Relaxed structures from a DFT study of Mg in place of Al paired with Hf in place of Al at the 180° domain wall on (11-20) in wurtzite AlN

They can include metastable forms and reference structures, such as a clean host or a free molecule. Learned potentials proposed many of the starting structures, and made any amorphous part.

The defect with the wall at one place (Al118HfMgN120), relaxed in r2SCAN+rVV10:
240
Lattice="9.9454 0 0 0 10.7515 0 -0.0003 2.6871 23.3518" pbc="T T T"
N 2.796 2.968 0.811
Al 4.71 2.98 0.814
N 7.769 2.97 0.808
Al 9.683 2.981 0.813
N 0.311 4.741 0.812
Al 2.225 4.73 0.816
N 5.282 4.742 0.813
Al 7.196 4.731 0.814
N 2.796 8.343 0.813
N 7.769 8.345 0.813
Al 4.71 8.355 0.816
Al 9.684 8.355 0.816
N 0.312 10.116 0.806
Al 2.225 10.105 0.812
N 5.282 10.117 0.809
Al 7.196 10.105 0.807
N 2.808 0.276 2.337
Al 4.695 0.275 2.33
N 7.78 0.278 2.325
Al 9.67 0.275 2.322
N 0.321 2.058 2.337
Al 2.211 2.06 2.333
N 5.293 2.059 2.34
Al 7.183 2.062 2.326
Al 4.696 5.649 2.334
Al 9.67 5.649 2.332
N 2.807 5.651 2.341
N 7.78 5.653 2.337
N 0.321 7.432 2.339
Al 2.21 7.435 2.334
N 5.293 7.434 2.342
Al 7.183 7.435 2.332
N 2.802 2.958 3.887
Al 4.699 2.961 3.886
N 7.776 2.963 3.876
Al 9.672 2.961 3.882
Al 2.213 4.749 3.888
N 0.316 4.75 3.884
N 5.289 4.752 3.889
Al 7.186 4.753 3.882
N 2.803 8.333 3.888
Al 4.698 8.334 3.888
N 7.776 8.337 3.884
Al 9.674 8.335 3.883
N 0.32 10.124 3.868
Al 2.215 10.125 3.881
N 5.287 10.125 3.883
Al 7.183 10.125 3.861
N 0.315 2.059 5.43
Al 2.213 2.061 5.435
N 5.29 2.062 5.436
Al 7.187 2.066 5.418
N 2.802 5.647 5.438
Al 4.698 5.647 5.437
Al 9.674 5.646 5.432
N 7.775 5.655 5.429
N 0.314 7.437 5.432
Al 2.212 7.436 5.434
N 5.292 7.44 5.44
Al 7.188 7.441 5.43
N 2.807 11.023 5.431
Al 4.698 11.025 5.43
N 7.775 11.025 5.394
Al 9.674 11.021 5.405
N 0.331 10.118 6.938
Al 7.176 10.129 6.92
N 2.801 2.954 6.987
Al 4.692 2.96 6.983
N 7.776 2.978 6.954
Al 9.674 2.963 6.976
N 0.319 4.745 6.976
Al 2.214 4.746 6.987
N 5.283 4.752 6.989
Al 7.179 4.75 6.965
N 2.806 8.329 6.986
Al 4.698 8.333 6.987
N 7.772 8.338 6.998
Al 9.679 8.331 6.983
Al 2.223 10.119 6.974
N 5.282 10.13 6.991
N 7.82 11.114 8.382
N 0.328 2.079 8.535
N 5.281 2.06 8.539
Al 7.169 2.117 8.501
N 2.808 5.64 8.54
N 7.774 5.614 8.523
Al 9.669 5.626 8.531
N 0.332 7.399 8.51
Al 2.217 7.423 8.534
N 5.283 7.436 8.545
Al 7.17 7.378 8.517
N 2.783 11.013 8.545
Al 4.68 11.028 8.547
Al 9.723 11.047 8.461
Al 2.216 2.068 8.553
Al 4.692 5.641 8.55
N 0.171 10.062 9.986
N 2.8 2.968 10.076
Al 4.711 2.984 10.082
N 7.739 2.952 10.062
Al 9.673 2.993 10.08
Al 2.22 4.728 10.074
Al 7.192 4.725 10.076
N 0.304 4.76 10.07
N 5.281 4.751 10.08
N 7.803 8.157 10.085
N 2.763 8.34 10.075
Al 4.686 8.349 10.078
Al 9.745 8.254 10.07
Al 2.147 10.106 10.081
N 5.321 10.121 10.086
Hf 7.418 10.125 10.11
Al 2.882 2.03 11.715
N 4.817 2.079 11.721
N 9.747 2.203 11.732
Al 0.42 5.639 11.74
N 2.331 5.641 11.714
N 7.297 5.615 11.734
Al 5.378 5.664 11.727
Al 2.88 7.414 11.728
N 4.801 7.433 11.709
N 9.813 7.411 11.743
N 2.422 11 11.673
Al 7.884 2.13 11.774
Al 7.907 7.351 11.773
Mg 0.343 11.057 11.774
Al 5.328 11.06 11.763
N 7.294 11.107 11.872
Al 2.897 10.121 13.237
Al 0.424 2.976 13.265
N 2.319 2.957 13.254
Al 5.385 2.971 13.265
N 7.267 2.988 13.303
Al 2.908 4.743 13.253
Al 7.888 4.749 13.284
N 4.795 4.757 13.258
N 9.777 4.766 13.285
Al 0.423 8.329 13.292
N 2.317 8.327 13.259
Al 5.387 8.328 13.252
N 7.279 8.32 13.251
N 4.803 10.114 13.275
N 9.729 10.048 13.398
Al 7.889 10.11 13.359
Al 2.899 2.057 14.808
N 4.795 2.064 14.811
Al 7.876 2.062 14.83
N 9.774 2.06 14.818
Al 0.426 5.644 14.831
N 2.322 5.642 14.81
Al 5.389 5.648 14.814
N 7.285 5.652 14.823
Al 2.906 7.435 14.813
N 4.803 7.438 14.81
Al 7.881 7.435 14.826
N 9.775 7.417 14.837
Al 0.415 11.008 14.839
N 2.318 11.017 14.806
Al 5.381 11.023 14.829
N 7.269 11.029 14.867
Al 0.417 2.952 16.366
N 2.315 2.956 16.361
Al 5.39 2.957 16.362
N 7.286 2.962 16.375
Al 2.905 4.746 16.36
N 4.802 4.748 16.362
N 9.775 4.742 16.373
Al 7.878 4.75 16.368
Al 0.415 8.335 16.371
N 2.314 8.332 16.362
Al 5.389 8.335 16.361
N 7.287 8.338 16.368
Al 2.899 10.124 16.36
N 4.794 10.122 16.372
Al 7.882 10.128 16.393
N 9.776 10.125 16.404
Al 2.905 2.062 17.91
N 4.801 2.061 17.913
Al 7.877 2.062 17.919
Al 0.419 5.644 17.916
N 2.317 5.646 17.911
Al 5.391 5.646 17.91
N 7.288 5.648 17.916
Al 2.904 7.437 17.91
N 4.802 7.436 17.912
Al 7.878 7.437 17.916
N 9.774 7.433 17.921
Al 0.422 11.023 17.931
N 2.318 11.023 17.916
Al 5.388 11.021 17.917
N 7.284 11.025 17.933
N 9.774 12.812 17.92
Al 0.42 2.96 19.461
N 2.317 2.959 19.461
Al 5.392 2.959 19.457
N 7.289 2.961 19.466
Al 2.907 4.749 19.457
N 4.803 4.75 19.461
Al 7.879 4.75 19.46
N 9.776 4.749 19.466
Al 0.42 8.334 19.462
N 2.317 8.333 19.462
Al 5.392 8.334 19.458
N 7.289 8.335 19.465
Al 2.907 10.124 19.46
N 4.802 10.124 19.467
Al 7.879 10.125 19.47
N 9.776 10.124 19.477
Al 0.424 5.649 21.012
Al 5.396 5.649 21.01
N 2.314 5.651 21.007
N 7.286 5.652 21.008
Al 2.91 7.435 21.011
N 4.8 7.433 21.008
Al 7.883 7.435 21.013
N 9.772 7.432 21.012
Al 0.425 11.025 21.019
N 2.314 11.027 21.011
Al 5.396 11.024 21.014
N 7.285 11.028 21.016
Al 2.911 12.811 21.01
N 4.799 12.808 21.007
Al 7.883 12.811 21.012
N 9.773 12.808 21.01
Al 0.413 2.979 22.527
N 2.327 2.968 22.535
Al 5.382 2.98 22.527
N 7.296 2.969 22.533
Al 2.898 4.73 22.528
N 4.811 4.742 22.536
Al 7.87 4.73 22.527
N 9.785 4.74 22.536
N 2.326 8.343 22.537
N 7.297 8.344 22.537
Al 0.412 8.354 22.531
Al 5.383 8.354 22.529
Al 2.898 10.105 22.531
N 4.811 10.116 22.539
Al 7.87 10.104 22.532
N 9.784 10.115 22.541

The defect with the wall at one place (Al118HfMgN120), relaxed in r2SCAN+rVV10:
240
Lattice="9.9454 0 0 0 10.7515 0 -0.0003 2.6871 23.3518" pbc="T T T"
N 2.805 2.969 0.814
Al 4.719 2.981 0.817
N 7.777 2.97 0.81
Al 9.692 2.981 0.815
N 0.319 4.742 0.815
Al 2.233 4.731 0.818
N 5.291 4.743 0.815
Al 7.205 4.731 0.816
N 2.805 8.344 0.816
N 7.777 8.345 0.816
Al 4.719 8.355 0.819
Al 9.692 8.355 0.819
N 0.32 10.116 0.809
Al 2.233 10.106 0.816
N 5.291 10.118 0.812
Al 7.204 10.106 0.81
N 2.816 0.277 2.34
Al 4.704 0.275 2.332
N 7.788 0.279 2.33
Al 9.678 0.275 2.325
N 0.329 2.059 2.339
Al 2.219 2.061 2.335
N 5.301 2.059 2.342
Al 7.191 2.062 2.33
N 2.815 5.652 2.344
Al 4.704 5.65 2.337
N 7.788 5.653 2.341
Al 9.678 5.65 2.334
N 0.329 7.434 2.342
Al 2.219 7.436 2.337
N 5.301 7.434 2.345
Al 7.191 7.436 2.335
N 2.81 2.96 3.889
Al 4.707 2.962 3.889
N 7.783 2.964 3.881
Al 9.68 2.962 3.884
N 0.324 4.752 3.887
Al 2.221 4.751 3.891
N 5.296 4.753 3.891
Al 7.194 4.753 3.886
N 2.81 8.335 3.891
Al 4.706 8.335 3.891
N 7.783 8.337 3.888
Al 9.681 8.336 3.886
N 0.326 10.125 3.872
Al 2.222 10.126 3.884
N 5.295 10.126 3.885
Al 7.191 10.126 3.867
N 0.323 2.061 5.431
Al 2.22 2.063 5.436
N 5.297 2.063 5.439
Al 7.194 2.066 5.423
N 2.81 5.649 5.441
Al 4.705 5.649 5.439
Al 9.682 5.647 5.434
N 7.783 5.655 5.434
N 0.322 7.438 5.435
Al 2.219 7.439 5.439
N 5.298 7.441 5.444
Al 7.194 7.441 5.434
N 2.813 11.024 5.433
Al 4.706 11.025 5.43
N 7.782 11.027 5.404
Al 9.68 11.024 5.41
N 0.328 10.121 6.943
Al 7.189 10.131 6.933
N 2.811 2.958 6.987
Al 4.703 2.961 6.987
N 7.784 2.975 6.964
Al 9.683 2.961 6.98
N 0.327 4.745 6.978
Al 2.222 4.75 6.99
N 5.293 4.752 6.99
Al 7.189 4.75 6.972
N 2.811 8.334 6.993
Al 4.705 8.333 6.994
N 7.777 8.337 7.002
Al 9.685 8.333 6.987
Al 2.218 10.123 6.975
N 5.294 10.13 6.991
N 7.822 11.098 8.419
N 0.327 2.081 8.537
Al 2.219 2.078 8.546
N 5.294 2.064 8.543
Al 7.189 2.115 8.513
N 2.812 5.639 8.544
Al 4.704 5.638 8.547
N 7.777 5.61 8.532
Al 9.677 5.629 8.528
N 0.328 7.406 8.514
Al 2.217 7.424 8.534
Al 7.187 7.38 8.522
N 2.783 11.024 8.536
Al 4.668 11.038 8.522
Al 9.732 11.036 8.487
N 5.292 7.439 8.551
N 0.274 10.05 9.98
N 7.773 2.946 10.097
N 2.825 2.97 10.088
Al 4.705 2.967 10.108
Al 9.678 2.974 10.109
Al 2.209 4.748 10.104
Al 7.192 4.737 10.109
N 0.318 4.768 10.082
N 5.303 4.752 10.1
N 7.828 8.167 10.113
N 2.784 8.323 10.101
Al 4.662 8.307 10.111
Al 9.732 8.265 10.093
Al 2.168 10.113 10.085
N 5.22 10.125 10.1
Hf 7.282 10.12 10.127
Al 2.213 2.087 11.633
N 5.271 2.07 11.643
N 0.346 2.208 11.637
N 2.8 5.641 11.637
Al 9.695 5.641 11.645
Al 4.712 5.657 11.637
Al 2.225 7.404 11.649
N 5.285 7.428 11.637
N 2.731 11.032 11.634
Al 7.206 2.084 11.677
N 7.774 5.606 11.656
N 0.32 7.408 11.657
Al 7.199 7.351 11.682
Mg 9.846 11.047 11.703
Al 4.663 11.067 11.658
N 7.714 11.077 11.793
Al 0.433 2.996 13.292
N 2.36 2.969 13.296
Al 5.37 2.985 13.295
N 7.284 2.98 13.307
Al 2.906 4.733 13.291
Al 7.886 4.723 13.31
N 4.819 4.755 13.278
N 9.795 4.755 13.301
Al 0.42 8.32 13.317
N 2.34 8.323 13.278
N 7.294 8.332 13.279
Al 5.377 8.364 13.282
Al 2.862 10.103 13.289
N 4.782 10.125 13.272
N 9.788 10.035 13.42
Al 7.928 10.092 13.359
Al 2.919 2.057 14.818
N 4.808 2.056 14.819
Al 7.89 2.051 14.814
N 9.782 2.055 14.816
Al 0.436 5.639 14.828
N 2.327 5.649 14.819
Al 5.404 5.652 14.809
N 7.292 5.65 14.822
Al 2.921 7.433 14.814
N 4.81 7.439 14.812
Al 7.892 7.431 14.818
N 9.779 7.406 14.841
Al 0.43 11.011 14.849
N 2.323 11.026 14.828
Al 5.397 11.021 14.807
N 7.282 11.022 14.848
Al 0.427 2.951 16.368
N 2.325 2.956 16.369
Al 5.405 2.956 16.365
N 7.301 2.956 16.368
Al 2.917 4.745 16.366
N 4.814 4.748 16.361
Al 7.889 4.746 16.369
N 9.785 4.74 16.374
Al 0.425 8.334 16.373
N 2.324 8.333 16.364
Al 5.403 8.335 16.364
N 7.299 8.333 16.368
Al 2.915 10.123 16.371
N 4.81 10.123 16.365
Al 7.889 10.125 16.387
N 9.783 10.123 16.409
Al 2.916 2.061 17.916
N 4.812 2.061 17.914
Al 0.429 5.642 17.917
N 2.327 5.646 17.914
Al 5.401 5.645 17.911
N 7.298 5.646 17.916
Al 2.914 7.437 17.912
N 4.812 7.436 17.912
Al 7.889 7.436 17.916
N 9.785 7.432 17.922
Al 0.431 11.021 17.935
N 2.329 11.022 17.922
Al 5.399 11.021 17.914
N 7.294 11.023 17.929
Al 7.888 12.812 17.917
N 9.785 12.81 17.922
Al 0.43 2.959 19.463
N 2.327 2.959 19.466
Al 5.403 2.958 19.459
N 7.299 2.959 19.465
Al 2.917 4.749 19.46
N 4.813 4.749 19.463
Al 7.889 4.748 19.461
N 9.786 4.748 19.468
Al 0.429 8.333 19.465
N 2.327 8.333 19.465
Al 5.402 8.334 19.459
N 7.299 8.333 19.465
Al 2.917 10.123 19.465
N 4.813 10.124 19.466
Al 7.889 10.124 19.468
N 9.785 10.123 19.48
Al 0.434 5.648 21.014
Al 5.406 5.649 21.012
N 2.323 5.651 21.01
N 7.295 5.651 21.01
Al 2.92 7.435 21.014
N 4.809 7.433 21.01
Al 7.892 7.434 21.014
N 9.782 7.431 21.014
Al 0.434 11.024 21.022
N 2.324 11.026 21.014
Al 5.406 11.024 21.015
N 7.295 11.027 21.016
Al 2.92 12.81 21.014
N 4.809 12.808 21.009
Al 7.892 12.81 21.013
N 9.782 12.808 21.012
Al 0.421 2.979 22.529
N 2.336 2.968 22.538
Al 5.391 2.98 22.529
N 7.305 2.969 22.535
Al 2.907 4.73 22.531
N 4.821 4.742 22.538
Al 7.879 4.729 22.529
N 9.793 4.74 22.539
N 2.335 8.343 22.539
N 7.306 8.343 22.538
Al 0.42 8.354 22.533
Al 5.392 8.354 22.531
Al 2.907 10.104 22.534
N 4.821 10.116 22.541
Al 7.879 10.104 22.534
N 9.793 10.115 22.544

The defect with the wall at one place (Al118HfMgN120), relaxed in r2SCAN+rVV10:
240
Lattice="9.9454 0 0 0 10.7515 0 -0.0003 2.6871 23.3518" pbc="T T T"
N 2.805 2.969 0.815
Al 4.719 2.981 0.818
N 7.778 2.97 0.811
Al 9.692 2.981 0.816
N 0.319 4.742 0.814
Al 2.233 4.731 0.819
N 5.291 4.743 0.816
Al 7.205 4.731 0.817
N 2.805 8.344 0.817
N 7.777 8.345 0.816
Al 4.719 8.356 0.82
Al 9.692 8.356 0.818
N 0.32 10.117 0.809
Al 2.233 10.106 0.816
N 5.291 10.118 0.813
Al 7.205 10.106 0.81
N 2.816 0.277 2.341
Al 4.704 0.275 2.333
N 7.788 0.279 2.329
Al 9.678 0.275 2.325
N 0.329 2.059 2.34
Al 2.219 2.061 2.336
N 5.301 2.059 2.344
Al 7.191 2.063 2.33
N 2.815 5.652 2.345
Al 4.705 5.65 2.338
N 7.788 5.653 2.341
Al 9.678 5.65 2.335
N 0.329 7.434 2.342
Al 2.219 7.436 2.338
N 5.301 7.434 2.346
Al 7.191 7.436 2.335
N 2.81 2.959 3.891
Al 4.707 2.961 3.89
N 7.783 2.964 3.881
Al 9.681 2.962 3.886
N 0.324 4.752 3.887
Al 2.221 4.75 3.892
N 5.297 4.752 3.893
Al 7.194 4.753 3.887
N 2.81 8.334 3.893
Al 4.706 8.335 3.892
N 7.783 8.337 3.888
Al 9.682 8.336 3.887
N 0.327 10.125 3.872
Al 2.222 10.126 3.885
N 5.295 10.126 3.886
Al 7.191 10.125 3.866
N 0.323 2.061 5.433
Al 2.221 2.062 5.439
N 5.297 2.062 5.441
Al 7.194 2.066 5.424
N 2.81 5.648 5.442
Al 4.705 5.648 5.441
Al 9.682 5.647 5.436
N 7.783 5.655 5.435
N 0.322 7.438 5.436
Al 2.219 7.438 5.44
N 5.298 7.44 5.445
Al 7.194 7.441 5.434
N 2.813 11.023 5.436
Al 4.705 11.025 5.431
N 7.782 11.027 5.401
Al 9.681 11.024 5.411
N 0.329 10.121 6.944
Al 7.188 10.131 6.927
N 2.811 2.957 6.99
Al 4.703 2.96 6.989
N 7.784 2.975 6.964
Al 9.683 2.961 6.982
N 0.327 4.745 6.979
Al 2.222 4.748 6.992
Al 7.189 4.75 6.973
N 5.293 4.75 6.992
N 2.811 8.332 6.994
Al 4.705 8.332 6.995
N 7.777 8.337 7.002
Al 9.684 8.332 6.987
Al 2.219 10.122 6.978
N 5.293 10.129 6.993
N 7.825 11.101 8.408
N 0.327 2.082 8.54
N 5.295 2.061 8.545
Al 7.191 2.117 8.515
N 2.812 5.638 8.546
N 7.779 5.608 8.533
Al 9.679 5.628 8.532
N 0.328 7.405 8.514
Al 2.217 7.424 8.538
Al 7.188 7.378 8.522
N 2.78 11.023 8.541
Al 4.664 11.035 8.528
Al 9.735 11.036 8.488
Al 2.219 2.077 8.552
Al 4.704 5.634 8.551
N 5.292 7.435 8.551
N 0.265 10.058 9.99
N 7.771 2.942 10.104
N 2.82 2.962 10.096
Al 4.704 2.961 10.106
Al 9.685 2.97 10.114
Al 2.213 4.747 10.104
Al 7.195 4.739 10.107
N 0.316 4.771 10.089
N 5.299 4.752 10.106
N 7.824 8.165 10.11
N 2.778 8.318 10.104
Al 4.662 8.301 10.107
Al 9.736 8.266 10.09
Al 2.167 10.117 10.096
N 5.218 10.122 10.102
Hf 7.279 10.12 10.103
Al 2.207 2.09 11.672
N 5.278 2.068 11.664
Al 7.174 2.101 11.704
N 0.365 2.207 11.662
N 2.81 5.639 11.659
Al 4.697 5.637 11.669
N 7.788 5.608 11.674
Al 9.682 5.63 11.674
N 0.329 7.416 11.674
Al 2.214 7.424 11.68
N 5.298 7.429 11.655
Al 7.186 7.371 11.704
N 2.761 11.021 11.663
Al 4.659 11.037 11.7
Mg 9.758 11.047 11.723
N 7.708 11.079 11.782
N 2.813 2.975 13.208
Al 4.713 2.988 13.203
N 7.77 2.977 13.226
Al 9.695 2.994 13.201
Al 2.224 4.73 13.2
Al 7.202 4.726 13.217
N 0.312 4.762 13.22
N 5.288 4.75 13.199
N 2.82 8.325 13.193
Al 4.719 8.347 13.198
N 7.759 8.325 13.201
Al 9.692 8.333 13.217
Al 2.215 10.084 13.225
N 5.267 10.117 13.214
N 0.351 10.03 13.33
Al 7.193 10.096 13.26
Al 2.909 2.05 14.841
Al 7.882 2.032 14.847
N 9.795 2.045 14.836
N 4.825 2.063 14.835
N 2.337 5.655 14.836
Al 5.385 5.666 14.843
N 7.296 5.651 14.844
Al 2.908 7.417 14.838
N 4.825 7.431 14.836
N 2.362 11.04 14.85
Al 0.42 5.665 14.852
Al 7.871 7.409 14.852
N 9.773 7.409 14.854
Al 0.435 11.027 14.867
Al 5.369 11.045 14.854
N 7.285 11.027 14.871
Al 0.432 2.954 16.36
N 2.322 2.965 16.369
Al 5.409 2.961 16.362
N 7.298 2.959 16.371
Al 2.918 4.747 16.362
N 4.808 4.745 16.368
Al 7.892 4.743 16.364
N 9.782 4.739 16.372
Al 0.428 8.338 16.358
N 2.32 8.338 16.362
Al 5.404 8.337 16.365
N 7.293 8.338 16.372
Al 2.92 10.125 16.37
N 4.807 10.118 16.38
Al 7.893 10.122 16.381
N 9.78 10.121 16.397
Al 2.916 2.062 17.915
N 4.813 2.062 17.914
Al 0.429 5.645 17.916
N 2.326 5.647 17.914
Al 5.402 5.646 17.915
N 7.299 5.645 17.915
Al 2.913 7.438 17.913
N 4.811 7.436 17.915
Al 7.89 7.436 17.918
N 9.787 7.436 17.917
Al 0.43 11.022 17.93
N 2.327 11.023 17.923
Al 5.402 11.022 17.922
N 7.297 11.023 17.928
Al 7.89 12.812 17.919
N 9.787 12.812 17.918
Al 0.431 2.959 19.46
N 2.328 2.96 19.465
Al 5.402 2.959 19.459
N 7.299 2.959 19.465
N 4.813 4.75 19.464
Al 7.889 4.749 19.46
N 9.786 4.749 19.466
Al 2.916 4.75 19.459
Al 0.429 8.334 19.461
N 2.327 8.335 19.464
Al 5.402 8.334 19.461
N 7.299 8.334 19.466
Al 2.917 10.125 19.465
N 4.813 10.124 19.47
Al 7.889 10.124 19.468
N 9.785 10.124 19.476
Al 0.434 5.649 21.014
Al 5.406 5.649 21.013
N 2.323 5.651 21.01
N 7.295 5.651 21.01
Al 2.92 7.436 21.014
N 4.809 7.433 21.011
Al 7.892 7.435 21.015
N 9.782 7.433 21.012
Al 0.434 11.025 21.02
N 2.323 11.027 21.015
Al 5.406 11.025 21.017
N 7.295 11.027 21.016
Al 2.92 12.811 21.013
N 4.809 12.809 21.01
Al 7.893 12.811 21.013
N 9.782 12.809 21.011
Al 0.422 2.98 22.529
N 2.336 2.969 22.538
Al 5.391 2.98 22.53
N 7.305 2.969 22.535
Al 2.907 4.731 22.532
N 4.821 4.742 22.539
Al 7.879 4.73 22.53
N 9.794 4.741 22.538
N 2.335 8.343 22.54
N 7.306 8.343 22.539
Al 0.421 8.354 22.532
Al 5.392 8.355 22.532
Al 2.907 10.105 22.535
N 4.821 10.117 22.542
Al 7.879 10.105 22.534
N 9.793 10.116 22.543

The defect with the wall at one place (Al118HfMgN120), relaxed in r2SCAN+rVV10:
240
Lattice="9.9454 0 0 0 10.7515 0 -0.0003 2.6871 23.3518" pbc="T T T"
N 2.805 2.969 0.814
Al 4.718 2.981 0.817
N 7.777 2.971 0.811
Al 9.692 2.981 0.816
N 0.319 4.742 0.815
Al 2.233 4.731 0.819
N 5.291 4.743 0.816
Al 7.205 4.732 0.817
N 2.805 8.344 0.817
N 7.777 8.345 0.816
Al 4.718 8.356 0.82
Al 9.692 8.356 0.819
N 0.32 10.117 0.809
Al 2.233 10.106 0.815
N 5.29 10.118 0.812
Al 7.204 10.106 0.81
N 2.816 0.277 2.34
Al 4.704 0.276 2.332
N 7.788 0.279 2.329
Al 9.678 0.276 2.325
N 0.329 2.06 2.34
Al 2.219 2.062 2.336
N 5.301 2.06 2.343
Al 7.191 2.063 2.33
N 2.815 5.652 2.345
Al 4.704 5.65 2.338
N 7.788 5.654 2.341
Al 9.678 5.651 2.335
N 0.329 7.434 2.342
Al 2.219 7.436 2.338
N 5.301 7.435 2.346
Al 7.191 7.436 2.336
N 2.81 2.96 3.89
Al 4.707 2.962 3.89
N 7.784 2.964 3.881
Al 9.681 2.963 3.886
N 0.324 4.752 3.888
Al 2.221 4.751 3.892
N 5.297 4.753 3.893
Al 7.194 4.754 3.887
N 2.81 8.335 3.892
Al 4.706 8.335 3.892
N 7.783 8.338 3.889
Al 9.682 8.337 3.887
N 0.327 10.126 3.872
Al 2.222 10.126 3.885
N 5.295 10.126 3.886
Al 7.191 10.126 3.866
N 0.323 2.062 5.434
Al 2.221 2.063 5.439
N 5.297 2.063 5.44
Al 7.194 2.067 5.424
N 2.81 5.649 5.442
Al 4.705 5.648 5.441
Al 9.683 5.648 5.436
N 7.783 5.655 5.435
N 0.322 7.439 5.436
Al 2.22 7.439 5.44
N 5.298 7.441 5.445
Al 7.195 7.442 5.435
N 2.813 11.024 5.435
Al 4.706 11.025 5.431
N 7.782 11.027 5.401
Al 9.681 11.024 5.411
N 0.33 10.122 6.944
Al 7.189 10.132 6.927
N 2.811 2.957 6.99
Al 4.704 2.96 6.989
N 7.784 2.976 6.964
Al 9.683 2.962 6.982
N 0.328 4.746 6.98
Al 2.223 4.749 6.992
N 5.294 4.751 6.992
Al 7.189 4.751 6.973
N 2.812 8.333 6.995
Al 4.706 8.332 6.995
N 7.778 8.338 7.003
Al 9.685 8.333 6.988
Al 2.219 10.122 6.978
N 5.293 10.13 6.993
N 7.826 11.103 8.408
N 0.328 2.083 8.54
N 5.295 2.062 8.545
Al 7.192 2.119 8.515
N 2.813 5.639 8.547
N 7.78 5.609 8.533
Al 9.68 5.629 8.533
N 0.329 7.406 8.515
Al 2.218 7.425 8.539
Al 7.188 7.378 8.522
N 2.781 11.023 8.541
Al 4.665 11.036 8.526
Al 9.736 11.037 8.488
Al 2.22 2.078 8.551
Al 4.705 5.635 8.551
N 5.293 7.435 8.552
N 0.266 10.057 9.989
N 7.773 2.945 10.103
N 2.821 2.964 10.095
Al 4.705 2.962 10.108
Al 9.687 2.972 10.115
Al 2.214 4.75 10.106
Al 7.198 4.742 10.11
N 0.317 4.772 10.09
N 5.301 4.752 10.105
N 7.825 8.164 10.111
N 2.78 8.319 10.105
Al 4.664 8.3 10.111
Al 9.737 8.266 10.093
Al 2.169 10.117 10.097
N 5.219 10.121 10.1
Hf 7.279 10.12 10.103
Al 2.21 2.093 11.665
N 5.273 2.073 11.666
Al 7.177 2.106 11.698
N 0.363 2.212 11.665
N 2.808 5.634 11.662
Al 4.702 5.634 11.665
N 7.785 5.604 11.679
Al 9.687 5.63 11.673
N 0.327 7.423 11.68
Al 2.218 7.426 11.678
N 5.295 7.433 11.661
Al 7.192 7.373 11.701
N 2.757 11.017 11.664
Al 4.663 11.034 11.691
Mg 9.766 11.043 11.718
N 7.7 11.078 11.782
N 2.822 2.966 13.23
Al 4.7 2.965 13.236
N 7.786 2.974 13.243
Al 9.685 2.975 13.226
Al 2.214 4.746 13.231
Al 7.189 4.742 13.247
N 0.329 4.764 13.239
N 5.3 4.75 13.22
N 2.823 8.319 13.22
Al 4.701 8.327 13.231
N 7.777 8.327 13.219
N 5.277 10.116 13.228
Al 9.684 8.326 13.251
Al 2.208 10.106 13.258
Al 7.173 10.118 13.289
N 0.368 10.044 13.36
Al 2.225 2.04 14.746
N 0.309 2.049 14.758
Al 7.213 2.038 14.761
N 5.299 2.055 14.752
N 2.807 5.654 14.754
Al 4.717 5.667 14.75
N 7.77 5.652 14.766
Al 9.687 5.658 14.764
N 0.31 7.406 14.776
Al 2.222 7.412 14.751
N 5.294 7.428 14.755
Al 7.206 7.413 14.761
N 2.819 11.039 14.763
Al 4.718 11.046 14.76
N 7.767 11.024 14.795
Al 9.695 11.023 14.778
Al 0.415 2.971 16.391
N 2.33 2.965 16.384
Al 5.391 2.976 16.389
N 7.304 2.964 16.394
Al 2.904 4.727 16.387
N 4.82 4.74 16.384
Al 7.874 4.725 16.398
N 9.786 4.732 16.394
N 2.333 8.345 16.382
N 7.304 8.339 16.392
Al 0.416 8.355 16.393
Al 5.389 8.353 16.391
Al 2.905 10.108 16.392
N 4.822 10.116 16.391
Al 7.877 10.102 16.419
N 9.782 10.113 16.424
Al 2.916 2.06 17.908
Al 0.431 5.646 17.91
N 2.322 5.65 17.912
Al 5.403 5.647 17.909
N 7.292 5.65 17.919
Al 2.916 7.436 17.907
N 4.806 7.432 17.915
Al 7.892 7.432 17.914
N 9.781 7.43 17.92
Al 0.432 11.023 17.926
N 2.323 11.026 17.92
Al 5.402 11.024 17.916
N 7.289 11.027 17.933
N 4.806 12.809 17.915
Al 7.891 12.809 17.916
N 9.78 12.807 17.921
Al 0.429 2.96 19.462
N 2.326 2.958 19.462
Al 5.401 2.959 19.46
N 7.298 2.958 19.465
Al 2.915 4.749 19.459
N 4.812 4.75 19.462
Al 7.888 4.748 19.463
N 9.785 4.75 19.465
Al 0.429 8.334 19.464
N 2.326 8.333 19.462
Al 5.401 8.334 19.461
N 7.299 8.333 19.465
Al 2.916 10.124 19.464
N 4.811 10.124 19.467
Al 7.889 10.123 19.471
N 9.785 10.124 19.477
Al 0.433 5.649 21.013
Al 5.405 5.649 21.012
N 2.322 5.651 21.009
N 7.294 5.651 21.01
Al 2.918 7.436 21.012
N 4.808 7.433 21.011
Al 7.891 7.435 21.014
N 9.781 7.432 21.013
Al 0.433 11.024 21.019
N 2.323 11.027 21.013
Al 5.404 11.024 21.015
N 7.294 11.027 21.017
Al 2.919 12.812 21.011
N 4.808 12.809 21.009
Al 7.891 12.811 21.013
N 9.781 12.808 21.011
Al 0.421 2.98 22.529
N 2.335 2.968 22.537
Al 5.39 2.98 22.529
N 7.305 2.969 22.535
Al 2.906 4.731 22.531
N 4.82 4.742 22.538
Al 7.878 4.73 22.53
N 9.793 4.741 22.538
N 2.335 8.343 22.539
N 7.305 8.344 22.539
Al 0.42 8.354 22.532
Al 5.391 8.354 22.532
Al 2.906 10.105 22.534
N 4.82 10.117 22.541
Al 7.879 10.105 22.535
N 9.793 10.116 22.543
